Relaxed structures: R-3 Pd20Te7(01-12) on Fm-3m SrF2(110)

1 cell of Pd20Te7(01-12) on 4 of SrF2(110), with [01-1-1] along [1-10]; the film is strained by +4.4% and −2.8% in the plane and −0.7% along its normal. The learned potential PET-MAD placed the film on the substrate, for up to three pairs of terminations. DFT then relaxed up to 6 Å on each side of the interface, with the rest of the substrate held and the rest of the film rigid, and the same atoms of each slab alone.

The interface (72 F, 60 Pd, 36 Sr and 21 Te atoms), relaxed in r2SCAN+rVV10:
189
Lattice="8.1655 0 0 0 11.5477 0 0 0 46.08" pbc="T T F"
F 2.042 1.354 6.984
F 6.125 1.354 6.984
F 2.042 4.419 6.977
F 6.125 4.419 6.977
F 2.042 7.128 6.984
F 6.125 7.128 6.984
F 2.042 10.193 6.977
F 6.125 10.193 6.977
Sr 0 0 7.112
Sr 4.083 0 7.112
Sr 0 5.774 7.112
Sr 4.083 5.774 7.112
Sr 2.04 2.887 8.936
Sr 6.123 2.887 8.936
Sr 2.04 8.661 8.936
Sr 6.123 8.661 8.936
F 0.001 1.447 9.024
F 4.084 1.447 9.024
F 0.001 4.326 9.022
F 4.083 4.326 9.022
F 0.001 7.221 9.024
F 4.084 7.221 9.024
F 0.001 10.1 9.022
F 4.083 10.1 9.022
F 2.042 1.446 11.026
F 6.125 1.446 11.026
F 2.042 4.326 11.025
F 6.125 4.326 11.025
F 2.042 7.22 11.026
F 6.125 7.22 11.026
F 2.042 10.1 11.025
F 6.125 10.1 11.025
Sr -0.001 0 11.061
Sr 4.082 0 11.061
Sr -0.001 5.774 11.061
Sr 4.082 5.774 11.061
F 0 1.444 13.082
F 4.083 1.444 13.082
Sr 2.041 2.887 13.082
Sr 6.124 2.887 13.082
F 0 4.33 13.082
F 4.083 4.33 13.082
F 0 7.217 13.082
F 4.083 7.217 13.082
Sr 2.041 8.661 13.082
Sr 6.124 8.661 13.082
F 0 10.104 13.082
F 4.083 10.104 13.082
Sr 0 0 15.123
Sr 4.083 0 15.123
F 2.041 1.444 15.123
F 6.124 1.444 15.123
F 2.041 4.33 15.123
F 6.124 4.33 15.123
Sr 0 5.774 15.123
Sr 4.083 5.774 15.123
F 2.041 7.217 15.123
F 6.124 7.217 15.123
F 2.041 10.104 15.123
F 6.124 10.104 15.123
F 0 1.444 17.165
F 4.083 1.444 17.165
Sr 2.041 2.887 17.165
Sr 6.124 2.887 17.165
F 0 4.33 17.165
F 4.083 4.33 17.165
F 0 7.217 17.165
F 4.083 7.217 17.165
Sr 2.041 8.661 17.165
Sr 6.124 8.661 17.165
F 0 10.104 17.165
F 4.083 10.104 17.165
Sr 0.004 0.008 19.172
Sr 4.097 0.006 19.196
F 2.053 1.455 19.212
F 6.129 1.461 19.211
F 2.046 4.322 19.228
F 6.13 4.331 19.22
Sr 0.005 5.77 19.197
Sr 4.09 5.771 19.192
F 2.048 7.201 19.175
F 6.132 7.212 19.203
F 2.055 10.113 19.183
F 6.133 10.109 19.18
F 0.025 1.482 21.185
F 4.085 1.464 21.226
F 0.017 7.217 21.213
F 4.1 7.226 21.204
Sr 2.067 8.659 21.205
F 4.168 10.115 21.21
F 8.139 10.096 21.167
Sr 2.063 2.878 21.317
Sr 6.126 2.906 21.288
F 0.026 4.351 21.293
F 4.074 4.361 21.28
Sr 6.142 8.664 21.289
F 2.09 10.315 22.914
Sr 0.011 0.014 23.092
F 6.147 1.355 23.141
Sr 4.135 0.019 23.202
Sr 0.029 5.817 23.212
Sr 4.08 5.841 23.209
F 6.146 7.134 23.216
F 2.051 7.151 23.164
F 2.076 1.435 23.317
F 6.112 4.369 23.338
F 2.069 4.337 23.428
F 6.182 10.115 23.352
Pd 2.562 3.523 25.5
Te 1.4 9.397 25.481
Pd 5.545 3.89 25.609
Te 7.856 2.273 25.712
Pd 6.89 8.815 25.778
Pd 3.838 8.551 26.111
Pd 0.187 4.726 26.323
Te 6.283 6.354 26.405
Pd 3.016 11.444 26.401
Pd 5.524 1.258 26.564
Pd 3.614 5.846 26.712
Pd 8.11 11.29 26.677
Pd 0.85 7.273 26.951
Te 5.297 10.349 27.281
Pd 1.447 1.944 27.647
Te 3.979 3.175 27.585
Pd 6.885 3.134 28.135
Pd 2.107 9.534 28.077
Pd 5.106 7.588 28.433
Pd 1.803 4.575 28.477
Pd 7.498 9.159 28.522
Pd 7.342 5.893 28.841
Te 2.562 7.049 28.946
Pd 3.725 0.885 28.972
Pd 6.578 0.567 29.091
Te 0.991 11.468 29.37
Pd 4.504 5.013 29.522
Pd 4.481 9.85 29.841
Te 0.083 3.651 30.29
Pd 2.678 2.812 30.59
Te 6.594 7.85 30.632
Pd 5.63 2.83 30.676
Pd 1.727 8.973 30.691
Pd 1.523 5.832 31.047
Pd 7.328 10.334 31.118
Te 5.153 0.339 31.404
Pd 4.055 7.204 31.39
Pd 2.366 0.135 31.537
Pd 6.749 5.397 31.607
Pd 7.857 1.467 31.808
Te 3.973 4.566 32.25
Pd 0.096 7.669 32.688
Pd 1.201 3.743 32.886
Pd 5.583 8.997 32.964
Pd 3.893 1.935 33.112
Te 2.798 8.802 33.092
Pd 6.429 3.304 33.45
Pd 0.62 10.348 33.382
Pd 6.226 0.167 33.804
Pd 2.321 6.307 33.825
Te 1.356 1.287 33.865
Pd 5.269 6.314 33.904
Te 7.854 5.495 34.24
Pd 3.331 10.924 34.587
Pd 3.338 3.964 34.925
Te 7.03 9.358 35.11
Te 5.303 2.057 35.544
Pd 1.496 8.672 35.456
Pd 4.415 8.445 35.559
Pd 0.527 3.213 35.717
Pd 0.084 0.153 35.832
Pd 6.098 4.535 36.024
Pd 2.715 1.498 36.26
Pd 1.162 5.979 36.317
Pd 5.542 11.088 36.444
Te 3.855 6.029 36.486
Pd 6.827 7.206 36.598
Te 2.89 10.37 37.349
Pd 6.871 1.938 37.633
Pd 8.136 9.43 37.73
Pd 4.232 3.44 37.762
Pd 2.567 7.89 37.933
Pd 7.725 4.57 38.159
Pd 5.249 8.998 38.223
Te 1.558 2.88 38.26
Pd 0.989 0.362 38.379
Pd 4.262 0.781 38.504
Pd 5.321 5.997 38.54
Pd 2.385 5.312 38.752
Te 0.115 7.003 38.905
Te 6.635 11.204 39.117

The strained slab of R-3 Pd20Te7(01-12) alone (60 Pd and 21 Te atoms), relaxed in r2SCAN+rVV10:
81
Lattice="8.1655 0 0 0 11.5477 0 0 0 26.88" pbc="T T F"
Te 5.791 6.537 6.617
Te 1.395 9.556 6.572
Te 7.817 2.477 6.993
Pd 5.464 3.961 7.038
Pd 2.077 3.643 7.068
Pd 3.87 8.587 7.09
Pd 7.046 8.745 7.223
Pd 7.933 5.248 7.448
Pd 2.964 0.027 7.534
Pd 3.558 5.857 7.833
Pd 5.545 1.347 7.936
Pd 8.076 11.338 7.913
Pd 1.161 7.383 8.117
Te 5.295 10.386 8.347
Te 3.868 3.132 8.919
Pd 1.325 1.918 9.099
Pd 5.381 7.536 9.245
Pd 2.498 9.58 9.249
Pd 6.916 3.387 9.349
Pd 1.713 4.717 9.59
Pd 7.869 9.046 9.799
Pd 7.547 6.086 10.068
Te 2.828 7.085 10.138
Pd 3.745 0.735 10.199
Pd 6.755 0.718 10.317
Te 1.056 11.313 10.543
Pd 4.684 5.085 10.603
Pd 4.807 9.733 10.94
Te 0.164 3.663 11.491
Pd 2.742 2.83 11.743
Pd 5.695 2.848 11.828
Te 6.658 7.867 11.785
Pd 1.791 8.991 11.843
Pd 1.588 5.849 12.2
Pd 7.393 10.352 12.27
Pd 4.12 7.221 12.543
Te 5.218 0.356 12.556
Pd 2.431 0.152 12.689
Pd 6.813 5.415 12.76
Pd 7.921 1.484 12.961
Te 4.037 4.583 13.402
Pd 0.16 7.687 13.841
Pd 1.265 3.76 14.039
Pd 5.648 9.014 14.116
Te 2.862 8.819 14.245
Pd 3.957 1.952 14.265
Pd 0.684 10.366 14.535
Pd 6.494 3.322 14.602
Pd 6.291 0.185 14.957
Te 1.42 1.305 15.018
Pd 2.385 6.325 14.977
Pd 5.334 6.332 15.057
Te 7.919 5.512 15.392
Pd 3.396 10.941 15.74
Pd 3.403 3.982 16.078
Te 7.095 9.376 16.262
Pd 1.56 8.689 16.608
Te 5.368 2.075 16.697
Pd 4.48 8.462 16.711
Pd 0.592 3.231 16.869
Pd 0.149 0.17 16.984
Pd 6.162 4.552 17.176
Pd 2.78 1.515 17.413
Pd 1.227 5.996 17.47
Te 3.919 6.047 17.639
Pd 5.607 11.106 17.597
Pd 6.892 7.224 17.751
Te 2.955 10.387 18.502
Pd 6.935 1.956 18.785
Pd 4.296 3.457 18.914
Pd 0.035 9.447 18.883
Pd 2.631 7.908 19.086
Pd 7.789 4.588 19.312
Te 1.622 2.897 19.412
Pd 5.313 9.015 19.376
Pd 1.054 0.379 19.532
Pd 4.327 0.798 19.657
Pd 5.386 6.014 19.693
Pd 2.45 5.329 19.905
Te 0.179 7.02 20.058
Te 6.7 11.221 20.269

The interface (72 F, 60 Pd, 36 Sr and 21 Te atoms), relaxed in r2SCAN+rVV10:
189
Lattice="8.1655 0 0 0 11.5477 0 0 0 46.08" pbc="T T F"
F 2.042 4.419 6.943
F 6.125 4.419 6.943
F 2.042 10.193 6.943
F 6.125 10.193 6.943
F 2.042 1.354 6.951
F 6.125 1.354 6.951
F 2.042 7.128 6.951
F 6.125 7.128 6.951
Sr 0 0 7.079
Sr 4.083 0 7.079
Sr 0 5.774 7.079
Sr 4.083 5.774 7.079
Sr 2.04 2.887 8.903
Sr 6.123 2.887 8.903
Sr 2.04 8.661 8.903
Sr 6.123 8.661 8.903
F 0.001 1.447 8.99
F 4.084 1.447 8.99
F 0.001 4.326 8.989
F 4.083 4.326 8.989
F 0.001 7.221 8.99
F 4.084 7.221 8.99
F 0.001 10.1 8.989
F 4.083 10.1 8.989
Sr -0.001 0 11.027
Sr 4.082 0 11.027
F 2.042 1.446 10.993
F 6.125 1.446 10.993
F 2.042 4.326 10.992
F 6.125 4.326 10.992
Sr -0.001 5.774 11.027
Sr 4.082 5.774 11.027
F 2.042 7.22 10.993
F 6.125 7.22 10.993
F 2.042 10.1 10.992
F 6.125 10.1 10.992
F 0 1.444 13.048
F 4.083 1.444 13.048
Sr 2.041 2.887 13.048
Sr 6.124 2.887 13.048
F 0 4.33 13.048
F 4.083 4.33 13.048
F 0 7.217 13.048
F 4.083 7.217 13.048
Sr 2.041 8.661 13.048
Sr 6.124 8.661 13.048
F 0 10.104 13.048
F 4.083 10.104 13.048
Sr 0 0 15.09
Sr 4.083 0 15.09
F 2.041 1.444 15.09
F 6.124 1.444 15.09
F 2.041 4.33 15.09
F 6.124 4.33 15.09
Sr 0 5.774 15.09
Sr 4.083 5.774 15.09
F 2.041 7.217 15.09
F 6.124 7.217 15.09
F 2.041 10.104 15.09
F 6.124 10.104 15.09
F 0 1.444 17.131
F 4.083 1.444 17.131
Sr 2.041 2.887 17.131
Sr 6.124 2.887 17.131
F 0 4.33 17.131
F 4.083 4.33 17.131
F 0 7.217 17.131
F 4.083 7.217 17.131
Sr 2.041 8.661 17.131
Sr 6.124 8.661 17.131
F 0 10.104 17.131
F 4.083 10.104 17.131
Sr 0.005 0.002 19.143
Sr 4.093 0.006 19.147
Sr 0.007 5.774 19.136
F 6.136 1.449 19.177
F 2.051 1.453 19.173
F 2.058 4.339 19.177
F 6.128 4.329 19.181
Sr 4.093 5.77 19.169
F 2.054 7.212 19.166
F 6.125 7.21 19.167
F 2.051 10.107 19.17
F 6.127 10.095 19.166
F 0.026 1.476 21.156
F 4.106 1.483 21.157
Sr 2.067 2.925 21.243
F 0.012 4.349 21.184
F 4.107 7.186 21.227
F 8.164 7.227 21.163
Sr 6.12 8.623 21.227
Sr 2.067 8.653 21.218
F 4.128 10.108 21.183
F 8.14 10.092 21.168
Sr 6.149 2.899 21.262
F 4.124 4.352 21.262
Sr 0.048 0.029 23.069
Sr 4.09 0.064 23.103
F 2.084 1.402 23.134
Sr 0.047 5.802 23.102
F 2.052 10.235 23.059
F 6.162 1.359 23.173
F 2.069 7.142 23.156
F 6.133 10.153 23.19
F 2.043 4.382 23.29
Sr 4.094 5.745 23.261
F 6.125 7.148 23.28
F 6.222 4.318 23.358
Pd 6.352 9.981 25.32
Pd 6.865 3.353 25.633
Te 2.912 9 25.567
Te 1.069 1.806 25.935
Pd 5.204 7.647 25.94
Pd 3.931 2.55 25.977
Pd 0.316 8.193 26.088
Pd 1.732 4.316 26.223
Pd 4.092 11.249 26.389
Te 7.698 5.731 26.461
Pd 6.831 0.781 26.762
Pd 4.99 5.105 26.828
Pd 1.237 10.754 26.801
Pd 2.57 6.779 26.965
Te 6.887 9.825 27.701
Te 5.454 2.598 28.014
Pd 2.578 1.35 28.097
Pd 4.088 9.006 28.081
Pd 0.043 2.861 28.163
Pd 6.604 7.173 28.377
Pd 3.162 4.015 28.551
Pd 1.184 8.472 28.725
Pd 0.745 5.511 28.863
Pd 5.112 0.11 29.062
Te 4.089 6.472 29.053
Pd 0.028 0.198 29.234
Te 2.515 10.666 29.455
Pd 6.086 4.603 29.648
Pd 5.957 9.145 30.26
Te 1.524 3.078 30.377
Pd 4.144 2.263 30.684
Te 8.06 7.301 30.726
Pd 7.097 2.281 30.769
Pd 3.193 8.424 30.784
Pd 2.99 5.283 31.141
Pd 0.629 9.785 31.211
Pd 5.522 6.655 31.484
Te 6.62 11.337 31.497
Pd 3.833 11.133 31.63
Pd 0.05 4.848 31.701
Pd 1.158 0.918 31.902
Te 5.44 4.016 32.343
Pd 1.563 7.12 32.782
Pd 2.667 3.193 32.98
Pd 7.05 8.447 33.057
Pd 5.359 1.386 33.206
Te 4.265 8.252 33.185
Pd 7.896 2.755 33.543
Pd 2.087 9.799 33.476
Pd 3.788 5.758 33.918
Pd 7.693 11.166 33.898
Te 2.823 0.738 33.959
Pd 6.736 5.765 33.998
Te 1.184 4.942 34.333
Pd 4.725 10.354 34.737
Pd 4.831 3.456 35.013
Te 0.28 8.918 35.188
Pd 2.809 7.958 35.464
Te 6.772 1.521 35.6
Pd 5.787 7.858 35.611
Pd 1.994 2.594 35.813
Pd 1.538 11.185 35.933
Pd 7.652 3.95 36.132
Pd 4.224 0.995 36.338
Pd 0.247 6.659 36.397
Pd 2.733 5.245 36.492
Pd 6.932 10.59 36.539
Te 5.392 5.451 36.68
Te 4.368 9.811 37.509
Pd 0.126 1.377 37.712
Pd 1.468 8.904 37.795
Pd 5.744 2.993 37.853
Pd 3.966 7.29 37.895
Pd 6.769 8.415 38.203
Pd 1.116 3.861 38.297
Te 3.219 2.382 38.4
Pd 2.474 11.452 38.442
Pd 7.133 5.54 38.537
Pd 5.688 0.299 38.626
Te 1.546 6.41 38.799
Te 8.104 10.67 39.162

The strained slab of R-3 Pd20Te7(01-12) alone (60 Pd and 21 Te atoms), relaxed in r2SCAN+rVV10:
81
Lattice="8.1655 0 0 0 11.5477 0 0 0 26.88" pbc="T T F"
Pd 6.111 10.077 6.564
Te 2.959 9.109 6.725
Te 7.285 5.993 6.803
Pd 6.941 3.368 7.062
Pd 5.154 7.67 7.093
Te 1.071 1.897 7.164
Pd 3.557 2.85 7.34
Pd 0.427 8.226 7.299
Pd 1.244 4.663 7.602
Pd 4.072 11.442 7.689
Pd 6.925 0.757 8.04
Pd 5.084 5.139 8.079
Pd 1.339 10.828 8.074
Pd 2.648 6.806 8.256
Te 7.045 9.792 8.83
Te 5.406 2.589 9.142
Pd 4.132 9.089 9.259
Pd 6.807 7.108 9.35
Pd 2.553 1.448 9.508
Pd 0.063 2.88 9.485
Pd 3.138 4.201 9.729
Pd 1.254 8.474 9.932
Pd 0.774 5.544 10.19
Pd 5.196 0.121 10.314
Te 4.291 6.555 10.267
Pd 0.068 0.177 10.468
Te 2.596 10.689 10.69
Pd 6.157 4.583 10.811
Pd 6.137 9.12 11.339
Te 1.636 3.115 11.613
Pd 4.244 2.277 11.899
Te 8.16 7.315 11.941
Pd 7.196 2.295 11.984
Pd 3.293 8.438 11.999
Pd 3.089 5.297 12.356
Pd 0.729 9.799 12.426
Pd 5.621 6.669 12.699
Te 6.719 11.351 12.712
Pd 3.933 11.147 12.845
Pd 0.149 4.862 12.916
Pd 1.258 0.932 13.117
Te 5.539 4.03 13.558
Pd 1.662 7.134 13.997
Pd 2.767 3.207 14.195
Pd 7.15 8.461 14.272
Pd 5.459 1.4 14.421
Te 4.364 8.266 14.4
Pd 2.186 9.813 14.691
Pd 7.995 2.769 14.758
Pd 3.887 5.772 15.133
Pd 7.792 11.18 15.113
Te 2.922 0.752 15.174
Pd 6.835 5.779 15.213
Te 1.283 4.956 15.548
Pd 4.825 10.369 15.953
Pd 4.931 3.47 16.228
Te 0.38 8.932 16.403
Pd 2.909 7.973 16.679
Te 6.871 1.535 16.815
Pd 5.886 7.872 16.826
Pd 2.094 2.608 17.028
Pd 1.638 11.199 17.148
Pd 7.752 3.965 17.347
Pd 4.324 1.009 17.553
Pd 0.346 6.673 17.612
Pd 2.833 5.259 17.707
Pd 7.032 10.604 17.754
Te 5.492 5.465 17.895
Te 4.467 9.825 18.724
Pd 0.226 1.391 18.927
Pd 1.568 8.918 19.011
Pd 5.843 3.007 19.068
Pd 4.066 7.304 19.11
Pd 6.868 8.429 19.418
Pd 1.216 3.875 19.512
Te 3.319 2.396 19.615
Pd 2.573 11.466 19.657
Pd 5.788 0.313 19.841
Pd 7.232 5.554 19.752
Te 1.646 6.424 20.014
Te 0.038 10.684 20.377

The interface (72 F, 60 Pd, 36 Sr and 21 Te atoms), relaxed in r2SCAN+rVV10:
189
Lattice="8.1655 0 0 0 11.5477 0 0 0 46.08" pbc="T T F"
F 2.042 1.354 6.924
F 6.125 1.354 6.924
F 2.042 4.419 6.916
F 6.125 4.419 6.916
F 2.042 7.128 6.924
F 6.125 7.128 6.924
F 2.042 10.193 6.916
F 6.125 10.193 6.916
Sr 0 0 7.052
Sr 4.083 0 7.052
Sr 0 5.774 7.052
Sr 4.083 5.774 7.052
Sr 2.04 2.887 8.876
Sr 6.123 2.887 8.876
Sr 2.04 8.661 8.876
Sr 6.123 8.661 8.876
F 0.001 1.447 8.964
F 4.084 1.447 8.964
F 0.001 4.326 8.962
F 4.083 4.326 8.962
F 0.001 7.221 8.964
F 4.084 7.221 8.964
F 0.001 10.1 8.962
F 4.083 10.1 8.962
Sr -0.001 0 11
Sr 4.082 0 11
F 2.042 1.446 10.966
F 6.125 1.446 10.966
F 2.042 4.326 10.965
F 6.125 4.326 10.965
Sr -0.001 5.774 11
Sr 4.082 5.774 11
F 2.042 7.22 10.966
F 6.125 7.22 10.966
F 2.042 10.1 10.965
F 6.125 10.1 10.965
F 0 1.444 13.022
F 4.083 1.444 13.022
Sr 2.041 2.887 13.022
Sr 6.124 2.887 13.022
F 0 4.33 13.022
F 4.083 4.33 13.022
F 0 7.217 13.022
F 4.083 7.217 13.022
Sr 2.041 8.661 13.022
Sr 6.124 8.661 13.022
F 0 10.104 13.022
F 4.083 10.104 13.022
Sr 0 0 15.063
Sr 4.083 0 15.063
F 2.041 1.444 15.063
F 6.124 1.444 15.063
F 2.041 4.33 15.063
F 6.124 4.33 15.063
Sr 0 5.774 15.063
Sr 4.083 5.774 15.063
F 2.041 7.217 15.063
F 6.124 7.217 15.063
F 2.041 10.104 15.063
F 6.124 10.104 15.063
F 0 1.444 17.105
F 4.083 1.444 17.105
Sr 2.041 2.887 17.105
Sr 6.124 2.887 17.105
F 0 4.33 17.105
F 4.083 4.33 17.105
F 0 7.217 17.105
F 4.083 7.217 17.105
Sr 2.041 8.661 17.105
Sr 6.124 8.661 17.105
F 0 10.104 17.105
F 4.083 10.104 17.105
Sr 0.005 0.006 19.136
Sr 4.084 0.003 19.114
Sr 4.076 5.762 19.134
Sr 8.164 5.76 19.108
F 2.038 7.215 19.128
F 6.114 7.207 19.141
F 2.04 10.109 19.146
F 6.131 10.115 19.125
F 2.042 1.446 19.153
F 6.133 1.442 19.166
F 2.042 4.314 19.159
F 6.118 4.317 19.15
F 8.15 4.282 21.125
F 0.042 7.214 21.124
F 4.086 10.083 21.128
F 0.043 1.409 21.238
F 4.072 1.409 21.18
Sr 2.055 2.868 21.232
Sr 6.121 2.854 21.248
F 4.09 4.302 21.163
F 3.995 7.2 21.18
Sr 2.032 8.677 21.202
Sr 6.123 8.663 21.163
F 0.007 10.104 21.166
F 6.087 7.068 22.938
Sr 8.118 5.74 23.024
F 2.029 4.469 23.081
Sr 4.07 5.747 23.127
F 6.158 10.116 23.144
Sr 4.127 11.478 23.099
F 6.124 1.347 23.222
F 6.084 4.37 23.185
F 2.077 10.152 23.192
Sr 0.022 11.488 23.182
F 2.152 1.386 23.344
F 1.939 7.249 23.326
Te 0.094 3.032 25.329
Pd 1.887 7.896 25.45
Pd 2.548 2.01 25.636
Te 6.572 7.293 25.764
Pd 5.743 2.178 25.887
Pd 7.778 9.569 25.985
Pd 1.724 5.114 26.141
Te 5.532 11.068 26.308
Pd 2.375 10.777 26.499
Pd 4.251 6.411 26.616
Pd 8.003 0.741 26.72
Pd 6.816 4.803 26.651
Te 3.953 3.822 26.891
Pd 0.203 7.021 27.635
Te 2.793 8.297 27.733
Pd 1.247 3.045 27.842
Pd 4.082 1.089 27.919
Pd 5.607 8.535 27.914
Pd 0.647 9.713 28.397
Pd 6.657 2.583 28.472
Te 1.583 0.604 28.76
Pd 6.369 11.129 28.786
Pd 2.499 5.865 28.866
Pd 5.593 5.89 29.003
Te 8.043 4.852 29.2
Pd 3.53 10.264 29.396
Pd 3.621 3.371 29.523
Te 7.091 8.768 30.151
Pd 1.568 8.012 30.439
Te 5.418 1.461 30.469
Pd 0.655 2.538 30.541
Pd 4.484 7.963 30.584
Pd 6.197 3.934 30.947
Pd 0.393 10.979 30.877
Pd 2.924 0.804 31.22
Te 4.022 5.486 31.233
Pd 1.236 5.282 31.366
Pd 5.618 10.545 31.437
Pd 6.726 6.614 31.638
Te 2.842 9.713 32.079
Pd 7.131 1.269 32.518
Pd 0.07 8.89 32.716
Pd 4.453 2.596 32.793
Te 1.667 2.401 32.922
Pd 2.762 7.082 32.942
Pd 7.654 3.948 33.212
Pd 5.299 8.452 33.279
Pd 5.095 5.315 33.634
Te 0.225 6.435 33.695
Pd 1.19 11.455 33.654
Pd 4.139 11.462 33.734
Te 6.742 10.662 34.078
Pd 2.27 4.548 34.292
Pd 2.217 9.113 34.748
Te 5.83 3.065 34.952
Pd 0.291 2.114 35.21
Pd 3.318 2.12 35.434
Te 4.187 7.216 35.366
Pd 7.629 8.257 35.609
Pd 7.061 5.329 35.687
Pd 5.092 9.644 35.865
Pd 1.662 6.598 36.108
Pd 5.927 0.791 36.235
Pd 0.189 10.957 36.16
Te 2.84 11.196 36.298
Pd 4.248 4.725 36.391
Te 1.458 3.956 36.92
Pd 5.714 7.095 37.466
Pd 3.101 8.763 37.528
Pd 7.151 3.001 37.573
Pd 1.564 1.464 37.724
Pd 4.485 2.388 38.044
Pd 6.72 9.609 38.013
Te 0.598 7.981 38.2
Pd 7.951 5.53 38.29
Pd 4.424 11.178 38.285
Pd 3.158 6.268 38.479
Te 7.147 0.552 38.7
Pd 1.229 10.494 38.686
Te 5.355 4.781 38.942
Pd 2.486 3.76 39.199

The strained slab of R-3 Pd20Te7(01-12) alone (60 Pd and 21 Te atoms), relaxed in r2SCAN+rVV10:
81
Lattice="8.1655 0 0 0 11.5477 0 0 0 28" pbc="T T F"
Te 0.21 3.086 7.016
Te 6.738 7.362 7.453
Pd 2.625 1.986 7.569
Pd 1.116 8.266 7.604
Te 5.002 11.416 7.662
Pd 5.837 2.313 7.751
Pd 7.091 9.935 7.904
Pd 1.677 5.256 8.021
Pd 4.374 6.444 8.332
Pd 2.486 10.801 8.29
Pd 6.923 4.844 8.403
Pd 8.118 0.826 8.46
Te 3.95 3.933 8.702
Te 2.899 8.308 9.426
Pd 1.267 3.11 9.637
Pd 4.113 1.168 9.808
Pd 8.097 7.055 9.758
Pd 5.583 8.46 9.753
Pd 0.634 9.769 10.027
Pd 6.753 2.531 10.285
Pd 6.321 11.126 10.401
Te 1.573 0.625 10.536
Pd 2.529 5.966 10.625
Pd 5.544 5.806 10.752
Te 8.039 4.811 11.018
Pd 3.552 10.254 11.131
Pd 3.576 3.416 11.341
Te 7.135 8.788 11.877
Pd 1.586 8.083 12.145
Te 5.457 1.417 12.22
Pd 0.693 2.514 12.316
Pd 4.508 7.959 12.36
Pd 0.425 10.97 12.635
Pd 6.23 3.925 12.705
Pd 2.957 0.794 12.978
Te 4.055 5.476 12.991
Pd 1.269 5.273 13.124
Pd 5.651 10.535 13.195
Pd 6.759 6.605 13.396
Te 2.875 9.704 13.837
Pd 7.164 1.259 14.276
Pd 0.103 8.881 14.474
Pd 4.486 2.587 14.551
Te 1.7 2.392 14.68
Pd 2.795 7.073 14.7
Pd 7.687 3.938 14.97
Pd 5.332 8.442 15.037
Pd 5.128 5.305 15.392
Pd 1.223 11.445 15.412
Te 0.258 6.425 15.453
Pd 4.172 11.452 15.492
Te 6.774 10.653 15.836
Pd 2.303 4.539 16.05
Pd 2.25 9.104 16.506
Te 5.862 3.056 16.71
Pd 0.323 2.105 16.968
Te 4.22 7.206 17.124
Pd 3.351 2.11 17.192
Pd 7.093 5.32 17.445
Pd 7.662 8.248 17.367
Pd 5.125 9.634 17.623
Pd 1.695 6.589 17.866
Pd 0.222 10.948 17.919
Pd 5.96 0.782 17.992
Pd 4.281 4.715 18.149
Te 2.873 11.187 18.056
Te 1.49 3.946 18.678
Pd 5.747 7.085 19.224
Pd 7.184 2.991 19.331
Pd 3.134 8.754 19.286
Pd 1.597 1.454 19.482
Pd 4.518 2.378 19.802
Pd 6.753 9.6 19.771
Pd 7.984 5.521 20.048
Te 0.63 7.972 19.958
Pd 4.457 11.169 20.043
Pd 3.19 6.258 20.237
Pd 1.262 10.484 20.444
Te 7.18 0.542 20.458
Te 5.388 4.771 20.7
Pd 2.519 3.751 20.957
